Relaxed structures from a DFT study of Al substituting for Si at the (011) twin boundary in MnP-type NiSi

They can include metastable forms and reference structures, such as a clean host or a free molecule. Learned potentials proposed many of the starting structures, and made any amorphous part.

A bicrystal and its third vector (AlNi80Si79), relaxed in r2SCAN:
160
Lattice="5.111 6.4961 0.0061 -5.111 6.4961 0.0039 0.0064 0.0222 28.7457" pbc="T T T"
Ni -1.278 9.223 0.004
Si -0.401 0.755 0.943
Si 0.401 4.003 0.949
Si 0.4 10.499 0.949
Si -0.401 7.251 0.954
Si -2.845 5.532 1.953
Si 2.266 5.533 1.959
Si -2.267 8.78 1.963
Si 2.844 8.78 1.96
Ni -1.218 4.204 2.678
Ni -3.894 7.451 2.687
Ni 1.218 7.452 2.686
Ni -1.219 10.701 2.688
Ni 1.316 3.656 3.068
Ni -1.316 6.903 3.072
Ni 3.795 6.903 3.068
Ni 1.315 10.152 3.068
Si -0.346 2.336 3.835
Si 0.347 5.584 3.842
Si -0.349 8.834 3.844
Si 0.346 12.081 3.84
Si -2.187 3.987 4.78
Si 2.922 3.99 4.788
Si -2.923 7.236 4.79
Si 2.191 7.237 4.789
Ni 1.241 2.69 5.584
Ni -1.241 5.936 5.576
Ni 3.871 5.936 5.587
Ni 1.24 9.187 5.58
Ni -1.316 2.106 5.921
Ni -3.794 5.351 5.917
Ni 1.318 5.353 5.929
Ni -1.321 8.603 5.929
Si 0.364 0.805 6.697
Si -0.355 4.051 6.696
Si 0.357 7.302 6.691
Si -0.361 10.546 6.705
Si -2.193 5.681 7.655
Si 2.92 5.68 7.67
Si -2.921 8.94 7.673
Si 2.19 8.923 7.661
Ni -1.243 7.635 8.443
Ni 3.876 7.632 8.436
Ni 1.244 10.872 8.436
Ni 1.24 4.384 8.463
Ni -1.316 3.784 8.767
Ni -3.787 7.049 8.778
Ni 1.311 7.044 8.759
Ni -1.312 10.287 8.788
Si -0.395 5.746 9.543
Si -0.347 12.244 9.55
Si 0.365 2.49 9.593
Si 0.373 8.986 9.58
Si -2.899 4.135 10.521
Si -2.208 7.395 10.538
Si 2.898 7.371 10.523
Si 2.209 4.12 10.55
Ni 1.202 6.053 11.201
Ni -1.245 2.808 11.303
Ni -3.863 6.067 11.292
Ni -1.225 9.311 11.31
Ni 3.812 5.494 11.6
Ni 1.33 2.257 11.702
Ni -1.341 5.52 11.666
Ni 1.346 8.763 11.686
Si -0.309 0.911 12.413
Si 0.284 4.188 12.411
Si -0.257 7.423 12.431
Si 0.289 10.688 12.429
Si -2.938 5.752 13.409
Al 2.165 5.797 13.373
Si -2.142 9.021 13.435
Si 2.953 8.971 13.442
Ni 1.263 3.755 14.393
Ni -1.271 4.424 14.366
Ni -1.268 7.037 14.388
Ni 3.884 7.054 14.428
Ni -3.812 7.674 14.367
Ni 1.301 10.292 14.384
Ni -1.238 10.914 14.432
Ni 1.273 7.727 14.474
Si -0.395 2.509 15.338
Si 0.409 5.754 15.331
Si 0.435 12.256 15.332
Si -0.396 9.011 15.351
Si -2.825 4.236 16.336
Si 2.286 4.257 16.313
Si -2.261 7.489 16.342
Si 2.838 7.489 16.341
Ni 3.909 5.58 17.05
Ni 1.234 2.34 17.054
Ni -1.206 5.573 17.062
Ni 1.225 8.82 17.079
Ni -1.305 2.87 17.457
Ni -3.777 6.12 17.451
Ni 1.322 6.115 17.463
Ni -1.309 9.373 17.457
Si -0.326 0.946 18.213
Si 0.356 4.191 18.224
Si -0.339 7.442 18.229
Si 0.354 10.691 18.223
Si -2.175 5.792 19.166
Si 2.938 5.792 19.161
Si -2.913 9.04 19.169
Si 2.196 9.041 19.175
Ni -1.23 3.842 19.965
Ni -3.858 7.09 19.974
Ni 1.254 7.089 19.969
Ni -1.231 10.339 19.971
Ni 1.329 4.43 20.305
Ni -1.306 7.678 20.312
Ni 3.808 7.676 20.302
Ni 1.327 10.926 20.307
Si 0.376 2.482 21.078
Si -0.351 5.729 21.075
Si 0.374 8.977 21.081
Si -0.353 12.225 21.083
Si -2.183 4.097 22.043
Si 2.93 4.096 22.047
Si 2.206 7.345 22.046
Si -2.905 7.344 22.053
Ni -1.226 2.149 22.812
Ni -3.862 5.397 22.813
Ni 1.251 5.398 22.819
Ni -1.227 8.645 22.825
Ni 1.326 2.735 23.16
Ni -1.302 5.982 23.157
Ni 3.808 5.983 23.161
Ni 1.326 9.23 23.162
Si 0.379 0.786 23.958
Si -0.355 4.033 23.953
Si 0.38 7.281 23.959
Si -0.356 10.529 23.962
Si -2.891 5.629 24.899
Si 2.22 5.629 24.905
Si -2.197 8.877 24.909
Si 2.915 8.877 24.904
Ni 1.252 3.7 25.677
Ni -1.228 6.948 25.681
Ni 3.883 6.948 25.677
Ni 1.252 10.196 25.677
Ni -1.325 4.249 26.056
Ni -3.762 7.496 26.066
Ni 1.35 7.496 26.062
Ni -1.326 10.745 26.066
Si -0.278 2.329 26.78
Si 0.301 5.577 26.786
Si -0.277 8.825 26.79
Si 0.301 12.073 26.786
Si -2.944 4.047 27.79
Si 2.167 4.048 27.796
Si -2.142 7.296 27.8
Si 2.969 7.296 27.797
Ni 1.283 2.101 28.745
Ni -1.272 2.749 28.74
Ni -1.272 5.349 28.739
Ni 3.839 5.349 28.745
Ni -3.827 5.997 28.74
Ni 1.283 5.997 28.746
Ni 1.283 8.597 28.745
